Relaxed crystal structures

Ni3PtGa3Al (R3), relaxed in r2SCAN:
{"group": "R3", "cell": {"a": 6.62, "c": 8.173}, "sites": [["Ni", "9b", 0.0248, 0.7638, 0], ["Pt", "3a", 0, 0, 0.5203], ["Ga", "9b", 0.1011, 0.4028, 0.4396], ["Al", "3a", 0, 0, 0.2174]]}

KPt3Ga4 (P4/mmm), relaxed in r2SCAN:
{"group": "P4/mmm", "cell": {"a": 4.33, "c": 8.162}, "sites": [["K", "1a", 0, 0, 0], ["Pt", "1b", 0, 0, 0.5], ["Pt", "2h", 0.5, 0.5, 0.1674], ["Ga", "4i", 0, 0.5, 0.3263]]}

KIr2PtGa4 (P4/mmm), relaxed in r2SCAN:
{"group": "P4/mmm", "cell": {"a": 4.311, "c": 7.987}, "sites": [["K", "1a", 0, 0, 0], ["Pt", "1b", 0, 0, 0.5], ["Ir", "2h", 0.5, 0.5, 0.1544], ["Ga", "4i", 0, 0.5, 0.3182]]}

Pt3Ga2Te2 (R-3m), relaxed in PBEsol:
{"group": "R-3m", "cell": {"a": 4.121, "c": 27.144}, "sites": [["Pt", "3a", 0, 0, 0], ["Ga", "6c", 0, 0, 0.2951], ["Pt", "6c", 0, 0, 0.4052], ["Te", "6c", 0, 0, 0.1248]]}

BaPtGa (P-6m2), relaxed in r2SCAN:
{"group": "P-6m2", "cell": {"a": 4.388, "c": 4.803}, "sites": [["Ba", "1a", 0, 0, 0], ["Pt", "1d", "1/3", "2/3", 0.5], ["Ga", "1f", "2/3", "1/3", 0.5]]}

BaPtGe (P-6m2), relaxed in r2SCAN:
{"group": "P-6m2", "cell": {"a": 4.307, "c": 4.961}, "sites": [["Ba", "1a", 0, 0, 0], ["Pt", "1d", "1/3", "2/3", 0.5], ["Ge", "1f", "2/3", "1/3", 0.5]]}

RhPt2Hg2Ga2 (I4/mmm), relaxed in PBEsol:
{"group": "I4/mmm", "cell": {"a": 2.984, "c": 25.274}, "sites": [["Rh", "2a", 0, 0, 0], ["Ga", "4e", 0, 0, 0.4393], ["Pt", "4e", 0, 0, 0.1194], ["Hg", "4e", 0, 0, 0.297]]}

Li4IrPtGa2 (R3m), relaxed in r2SCAN:
{"group": "R3m", "cell": {"a": 4.222, "c": 20.753}, "sites": [["Pt", "3a", 0, 0, 0], ["Ga", "3a", 0, 0, 0.1277], ["Li", "3a", 0, 0, 0.2497], ["Li", "3a", 0, 0, 0.3743], ["Ir", "3a", 0, 0, 0.4994], ["Ga", "3a", 0, 0, 0.6216], ["Li", "3a", 0, 0, 0.7498], ["Li", "3a", 0, 0, 0.8756]]}

Li2PtGa (P63/mmc), relaxed in r2SCAN:
{"group": "P6_3/mmc", "cell": {"a": 4.297, "c": 7.853}, "sites": [["Pt", "2c", "1/3", "2/3", 0.25], ["Ga", "2b", 0, 0, 0.25], ["Li", "4f", "1/3", "2/3", 0.5814]]}

LiMgPtGa (P-3m1), relaxed in PBEsol:
{"group": "P-3m1", "cell": {"a": 4.297, "c": 8.181}, "sites": [["Pt", "2d", "1/3", "2/3", 0.2592], ["Ga", "2c", 0, 0, 0.1961], ["Mg", "2d", "1/3", "2/3", 0.5971], ["Li", "2d", "1/3", "2/3", 0.9366]]}

NaMg3Pt2Ga2 (P3m1), relaxed in PBEsol:
{"group": "P3m1", "cell": {"a": 4.373, "c": 8.787}, "sites": [["Pt", "1b", "1/3", "2/3", 0], ["Ga", "1a", 0, 0, -0.0174], ["Mg", "1c", "2/3", "1/3", 0.145], ["Mg", "1b", "1/3", "2/3", 0.3127], ["Pt", "1c", "2/3", "1/3", 0.4634], ["Ga", "1a", 0, 0, 0.479], ["Mg", "1b", "1/3", "2/3", 0.6412], ["Na", "1c", "2/3", "1/3", 0.8059]]}

NaMg3Pt2Ga2 (P3m1), relaxed in r2SCAN:
{"group": "P3m1", "cell": {"a": 4.377, "c": 8.872}, "sites": [["Pt", "1b", "1/3", "2/3", 0], ["Ga", "1a", 0, 0, -0.0192], ["Mg", "1c", "2/3", "1/3", 0.1418], ["Mg", "1b", "1/3", "2/3", 0.3101], ["Pt", "1c", "2/3", "1/3", 0.4599], ["Ga", "1a", 0, 0, 0.4771], ["Mg", "1b", "1/3", "2/3", 0.6338], ["Na", "1c", "2/3", "1/3", 0.804]]}

MgPtCdGa (P-3m1), relaxed in r2SCAN:
{"group": "P-3m1", "cell": {"a": 4.37, "c": 8.733}, "sites": [["Pt", "2d", "1/3", "2/3", 0.2647], ["Ga", "2c", 0, 0, 0.2618], ["Mg", "2d", "1/3", "2/3", 0.584], ["Cd", "2d", "1/3", "2/3", 0.9238]]}

SrMg3Pt2Ga2 (P3m1), relaxed in r2SCAN:
{"group": "P3m1", "cell": {"a": 4.396, "c": 10.164}, "sites": [["Pt", "1b", "1/3", "2/3", 0], ["Ga", "1a", 0, 0, -0.0061], ["Mg", "1c", "2/3", "1/3", 0.1219], ["Mg", "1b", "1/3", "2/3", 0.2656], ["Pt", "1c", "2/3", "1/3", 0.407], ["Ga", "1a", 0, 0, 0.4164], ["Mg", "1b", "1/3", "2/3", 0.5378], ["Sr", "1c", "2/3", "1/3", 0.7873]]}

CaMg3Pt2Ga2 (P3m1), relaxed in PBEsol:
{"group": "P3m1", "cell": {"a": 4.386, "c": 9.222}, "sites": [["Pt", "1b", "1/3", "2/3", 0], ["Ga", "1a", 0, 0, 0.0025], ["Mg", "1c", "2/3", "1/3", 0.1482], ["Mg", "1b", "1/3", "2/3", 0.2998], ["Pt", "1c", "2/3", "1/3", 0.4584], ["Ga", "1a", 0, 0, 0.4631], ["Mg", "1b", "1/3", "2/3", 0.6039], ["Ca", "1c", "2/3", "1/3", 0.8121]]}

CaMg3Pt2Ga2 (P3m1), relaxed in r2SCAN:
{"group": "P3m1", "cell": {"a": 4.395, "c": 9.362}, "sites": [["Pt", "1b", "1/3", "2/3", 0], ["Ga", "1a", 0, 0, -0.0007], ["Mg", "1c", "2/3", "1/3", 0.1432], ["Mg", "1b", "1/3", "2/3", 0.2941], ["Pt", "1c", "2/3", "1/3", 0.4499], ["Ga", "1a", 0, 0, 0.4557], ["Mg", "1b", "1/3", "2/3", 0.5894], ["Ca", "1c", "2/3", "1/3", 0.8063]]}

LiMg3Pt2Ga2 (P3m1), relaxed in r2SCAN:
{"group": "P3m1", "cell": {"a": 4.34, "c": 8.426}, "sites": [["Pt", "1b", "1/3", "2/3", 0], ["Ga", "1a", 0, 0, -0.037], ["Mg", "1c", "2/3", "1/3", 0.1487], ["Mg", "1b", "1/3", "2/3", 0.3298], ["Pt", "1c", "2/3", "1/3", 0.4876], ["Ga", "1a", 0, 0, 0.5064], ["Mg", "1b", "1/3", "2/3", 0.6764], ["Li", "1c", "2/3", "1/3", 0.8263]]}

Mg2PtGa (F-43m), relaxed in r2SCAN:
{"group": "F-43m", "cell": {"a": 6.355}, "sites": [["Pt", "4a", 0, 0, 0], ["Ga", "4c", 0.25, 0.25, 0.25], ["Mg", "4d", 0.75, 0.75, 0.75], ["Mg", "4b", 0.5, 0.5, 0.5]]}

Mg2PtGa (Fm-3m), relaxed in r2SCAN:
{"group": "Fm-3m", "cell": {"a": 6.424}, "sites": [["Pt", "4a", 0, 0, 0], ["Ga", "4b", 0.5, 0.5, 0.5], ["Mg", "8c", 0.25, 0.25, 0.25]]}
